Relaxed structures: Fm-3m CaTe(100) on Cmce LaOS(201)

8 cells of CaTe(100) on 3 of LaOS(201), with [010] along [1-3-2]; the film is strained by −1.1% and −1.5% in the plane and +0.7% along its normal. The learned potential PET-MAD placed the film on the substrate, for up to three pairs of terminations. DFT then relaxed up to 6 Å on each side of the interface, with the rest of the substrate held and the rest of the film rigid, and the same atoms of each slab alone.

The interface (48 Ca, 54 La, 54 O, 54 S and 48 Te atoms), relaxed in r2SCAN+rVV10:
258
Lattice="-8.8912 -8.8638 0 8.8912 -8.8638 0 0 0 51.84" pbc="T T F"
S -4.224 -8.021 6.801
S 1.704 -8.021 6.801
S 7.631 -8.021 6.801
O -4.152 -12.848 6.898
O 1.775 -12.848 6.898
O -1.188 -3.984 6.898
La 0.291 -14.381 7.298
La -2.672 -5.517 7.298
La 3.255 -5.517 7.298
S 0.141 -17.184 8.326
S -2.823 -8.32 8.326
S 3.104 -8.32 8.326
La -3.052 -12.347 8.683
La 2.875 -12.347 8.683
La -0.089 -3.483 8.683
O -1.362 -14.104 8.921
O -4.326 -5.24 8.921
O 1.602 -5.24 8.921
O 1.632 -14.265 9.186
O -1.331 -5.401 9.186
O 4.596 -5.401 9.186
La -5.697 -7.271 9.351
La 0.231 -7.271 9.351
La 6.158 -7.271 9.351
S -5.142 -10.238 9.563
S 0.786 -10.238 9.563
S 6.713 -10.238 9.563
S -0.757 -11.206 10.636
S 5.17 -11.206 10.636
S 2.207 -2.343 10.636
La 0.094 -14.323 10.963
La -2.87 -5.459 10.963
La 3.058 -5.459 10.963
O -7.312 -7.394 11.193
O -1.385 -7.394 11.193
O 4.543 -7.394 11.193
O -1.403 -16.116 11.281
O -4.366 -7.252 11.281
O 1.561 -7.252 11.281
La -2.956 -9.188 11.549
La 2.972 -9.188 11.549
La 0.008 -0.324 11.549
S -3.7 -12.207 11.765
S 2.227 -12.207 11.765
S -0.737 -3.344 11.765
S -2.224 -13.236 12.875
S 3.703 -13.236 12.875
S 0.739 -4.372 12.875
La -5.928 -7.434 13.109
La 0 -7.434 13.109
La 5.927 -7.434 13.109
O -7.442 -9.298 13.425
O -4.478 -9.298 13.425
O -1.514 -9.298 13.425
O 1.45 -9.298 13.425
O 4.413 -9.298 13.425
O 7.377 -9.298 13.425
La -5.927 -11.162 13.741
La 0 -11.162 13.741
La 5.928 -11.162 13.741
S 0.739 -14.224 13.976
S -2.224 -5.361 13.976
S 3.703 -5.361 13.976
S -0.739 -15.214 15.078
S -3.703 -6.35 15.078
S 2.224 -6.35 15.078
La -2.964 -9.413 15.312
La 2.964 -9.413 15.312
La 0 -0.549 15.312
O -4.413 -11.277 15.628
O -1.45 -11.277 15.628
O 1.514 -11.277 15.628
O 4.478 -11.277 15.628
O -1.45 -2.413 15.628
O 1.514 -2.413 15.628
La -2.964 -13.141 15.945
La 2.964 -13.141 15.945
La 0 -4.277 15.945
S -6.667 -7.339 16.179
S -0.739 -7.339 16.179
S 5.188 -7.339 16.179
S -5.188 -8.329 17.281
S 0.739 -8.329 17.281
S 6.667 -8.329 17.281
La -5.928 -11.392 17.515
La 0 -11.392 17.515
La 5.928 -11.392 17.515
O -4.478 -13.255 17.832
O -1.514 -13.255 17.832
O 1.45 -13.255 17.832
O 4.413 -13.255 17.832
O -1.514 -4.392 17.832
O 1.449 -4.392 17.832
La 0 -15.119 18.148
La -2.964 -6.256 18.148
La 2.964 -6.256 18.148
S -8.152 -9.318 18.382
S -2.224 -9.318 18.382
S 3.703 -9.318 18.382
S -3.703 -10.308 19.484
S 2.224 -10.308 19.484
S -0.739 -1.444 19.484
La -2.964 -13.37 19.719
La 2.964 -13.37 19.719
La 0 -4.506 19.719
O -1.449 -15.234 20.035
O 1.514 -15.234 20.035
O -4.413 -6.37 20.035
O -1.45 -6.37 20.035
O 1.514 -6.37 20.035
O 4.478 -6.37 20.035
La -5.928 -8.234 20.351
La 0 -8.234 20.351
La 5.928 -8.234 20.351
S -0.739 -11.297 20.585
S 5.188 -11.297 20.585
S 2.224 -2.433 20.585
S -5.199 -12.293 21.721
S -2.235 -3.464 21.667
S 0.654 -12.29 21.802
La -2.934 -6.499 21.93
La 2.981 -6.495 21.947
La 0.017 -15.318 21.951
O -4.459 -8.379 22.207
O -1.488 -8.36 22.233
O 4.407 -8.389 22.248
O -7.45 -8.323 22.176
O 1.449 -8.405 22.273
O 7.34 -8.335 22.272
La -2.962 -10.225 22.513
La -0.032 -1.361 22.479
La 2.89 -10.292 22.563
S 3.667 -13.34 22.843
S 0.81 -4.412 22.805
S -2.169 -13.341 22.963
S -0.717 -5.387 23.859
S 2.126 -14.187 24.014
La -5.963 -8.393 24.025
S 5.12 -5.422 23.973
La 5.876 -8.483 24.086
O -7.381 -10.291 24.244
La 0.061 -8.419 24.152
O 4.467 -10.396 24.309
O -1.454 -10.23 24.39
O -1.48 -1.57 24.437
O -4.494 -10.326 24.496
O 1.484 -10.473 24.695
La -2.934 -3.458 24.681
La 2.873 -3.323 24.832
S 2.333 -6.534 25.027
La -0.385 -12.154 25.086
S -3.511 -6.668 25.061
S -0.364 -15.943 25.338
La 0.142 -1.278 26.143
La -2.975 -9.87 26.182
La 3.275 -10.558 26.256
S 3.54 -7.691 26.32
S -1.888 -7.245 26.279
S -7.5 -7.569 26.392
O -2.01 -11.815 26.621
O 5.338 -11.622 26.675
O 1.755 -2.75 26.683
Te -0.113 -9.553 28.499
Ca 1.979 -7.179 28.806
Ca -2.786 -2.954 28.792
Ca -2.333 -11.939 28.88
Ca 1.967 -2.944 28.899
Te -0.232 -14.055 29.028
Te -4.671 -9.514 28.964
Te -4.942 -5.127 29.005
Te -0.337 -5.011 28.964
Te 4.205 -5.047 28.99
Ca -2.52 -7.144 29.061
Ca -7.036 -7.403 29.16
Ca 6.312 -7.271 29.161
Te -0.48 -0.723 29.219
Te 4.055 -9.517 29.254
Ca 1.822 -11.833 29.491
Te -2.487 -11.715 32.183
Ca -4.739 -9.546 32.218
Ca -0.313 -9.475 32.228
Te -2.529 -7.311 32.214
Te 1.888 -7.286 32.169
Ca -4.765 -5.111 32.224
Ca 4.119 -5.053 32.185
Ca -0.318 -5.042 32.157
Te -2.593 -2.89 32.241
Te 1.917 -2.849 32.223
Ca -0.335 -13.988 32.255
Ca 4.122 -9.503 32.337
Te -6.993 -7.345 32.289
Te 6.334 -7.298 32.278
Ca -0.355 -0.708 32.316
Te 1.872 -11.73 32.412
Te -0.324 -13.952 35.438
Ca -2.547 -11.736 35.438
Ca 1.899 -11.736 35.438
Te -4.77 -9.52 35.438
Te -0.324 -9.52 35.438
Te 4.122 -9.52 35.438
Ca -6.992 -7.304 35.438
Ca -2.547 -7.304 35.438
Ca 1.899 -7.304 35.438
Ca 6.344 -7.304 35.438
Te -4.77 -5.088 35.438
Te -0.324 -5.088 35.438
Te 4.122 -5.088 35.438
Ca -2.547 -2.872 35.438
Ca 1.899 -2.872 35.438
Te -0.324 -0.656 35.438
Ca -0.324 -13.952 38.639
Te -2.547 -11.736 38.639
Te 1.899 -11.736 38.639
Ca -4.77 -9.52 38.639
Ca -0.324 -9.52 38.639
Ca 4.122 -9.52 38.639
Te -6.992 -7.304 38.639
Te -2.547 -7.304 38.639
Te 1.899 -7.304 38.639
Te 6.344 -7.304 38.639
Ca -4.77 -5.088 38.639
Ca -0.324 -5.088 38.639
Ca 4.122 -5.088 38.639
Te -2.547 -2.872 38.639
Te 1.899 -2.872 38.639
Ca -0.324 -0.656 38.639
Te -0.321 -13.95 41.803
Te -4.767 -9.518 41.803
Te -0.321 -9.518 41.803
Te 4.124 -9.518 41.803
Te -4.767 -5.087 41.803
Te -0.321 -5.087 41.803
Te 4.124 -5.087 41.803
Te -0.321 -0.655 41.803
Ca -2.542 -11.734 41.858
Ca 1.904 -11.734 41.858
Ca -6.987 -7.302 41.858
Ca -2.542 -7.302 41.858
Ca 1.904 -7.302 41.858
Ca 6.349 -7.302 41.858
Ca -2.542 -2.87 41.858
Ca 1.904 -2.87 41.858
Ca -0.32 -13.952 44.906
Ca -4.765 -9.52 44.906
Ca -0.32 -9.52 44.906
Ca 4.126 -9.52 44.906
Ca -4.765 -5.088 44.906
Ca -0.32 -5.088 44.906
Ca 4.126 -5.088 44.906
Ca -0.32 -0.656 44.906
Te -2.543 -11.736 45.079
Te 1.902 -11.736 45.079
Te -6.989 -7.304 45.079
Te -2.543 -7.304 45.079
Te 1.902 -7.304 45.079
Te 6.348 -7.304 45.079
Te -2.543 -2.872 45.079
Te 1.902 -2.872 45.079

The strained slab of Fm-3m CaTe(100) alone (48 Ca and 48 Te atoms), relaxed in r2SCAN+rVV10:
96
Lattice="-8.8912 -8.8638 0 8.8912 -8.8638 0 0 0 30.24" pbc="T T F"
Te -0.31 -13.959 7.082
Te -4.757 -9.529 7.081
Te -0.309 -9.528 7.084
Te 4.138 -9.529 7.082
Te -4.756 -5.096 7.082
Te -0.311 -5.1 7.08
Te 4.136 -5.096 7.083
Te -0.311 -0.665 7.081
Ca -2.532 -11.743 7.257
Ca 1.915 -11.745 7.255
Ca -6.978 -7.313 7.256
Ca -2.532 -7.313 7.257
Ca 1.915 -7.315 7.256
Ca 6.36 -7.311 7.256
Ca -2.531 -2.882 7.255
Ca 1.913 -2.883 7.254
Ca -0.311 -13.961 10.296
Ca -4.757 -9.529 10.296
Ca -0.311 -9.529 10.296
Ca 4.135 -9.528 10.296
Ca -4.757 -5.096 10.296
Ca -0.311 -5.098 10.296
Ca 4.135 -5.097 10.297
Ca -0.311 -0.665 10.296
Te -2.535 -11.745 10.356
Te 1.911 -11.744 10.355
Te -6.979 -7.313 10.356
Te -2.535 -7.313 10.356
Te 1.911 -7.313 10.355
Te 6.357 -7.312 10.355
Te -2.534 -2.881 10.354
Te 1.911 -2.882 10.355
Te -0.312 -13.96 13.52
Ca -2.534 -11.744 13.52
Ca 1.911 -11.744 13.52
Te -4.757 -9.528 13.52
Te -0.312 -9.528 13.52
Te 4.134 -9.528 13.52
Ca -6.98 -7.312 13.52
Ca -2.534 -7.312 13.52
Ca 1.911 -7.312 13.52
Ca 6.357 -7.312 13.52
Te -4.757 -5.096 13.52
Te -0.312 -5.096 13.52
Te 4.134 -5.096 13.52
Ca -2.534 -2.88 13.52
Ca 1.911 -2.88 13.52
Te -0.312 -0.664 13.52
Ca -0.312 -13.96 16.72
Te -2.534 -11.744 16.72
Te 1.911 -11.744 16.72
Ca -4.757 -9.528 16.72
Ca -0.312 -9.528 16.72
Ca 4.134 -9.528 16.72
Te -6.98 -7.312 16.72
Te -2.534 -7.312 16.72
Te 1.911 -7.312 16.72
Te 6.357 -7.312 16.72
Ca -4.757 -5.096 16.72
Ca -0.312 -5.096 16.72
Ca 4.134 -5.096 16.72
Te -2.534 -2.88 16.72
Te 1.911 -2.88 16.72
Ca -0.312 -0.664 16.72
Te -0.309 -13.959 19.884
Ca -2.529 -11.742 19.939
Ca 1.916 -11.742 19.939
Te -4.754 -9.527 19.884
Te -0.309 -9.527 19.884
Te 4.137 -9.527 19.884
Ca -6.975 -7.31 19.939
Ca -2.529 -7.31 19.939
Ca 1.916 -7.31 19.939
Ca 6.362 -7.31 19.939
Te -4.754 -5.095 19.884
Te -0.309 -5.095 19.884
Te 4.137 -5.095 19.884
Ca -2.529 -2.878 19.939
Ca 1.916 -2.878 19.939
Te -0.309 -0.663 19.884
Ca -0.307 -13.96 22.987
Ca -4.753 -9.528 22.987
Ca -0.307 -9.528 22.987
Ca 4.138 -9.528 22.987
Ca -4.753 -5.096 22.987
Ca -0.307 -5.096 22.987
Ca 4.138 -5.096 22.987
Ca -0.307 -0.664 22.987
Te -2.531 -11.744 23.16
Te 1.915 -11.744 23.16
Te -6.976 -7.312 23.16
Te -2.531 -7.312 23.16
Te 1.915 -7.312 23.16
Te 6.36 -7.312 23.16
Te -2.531 -2.88 23.16
Te 1.915 -2.88 23.16
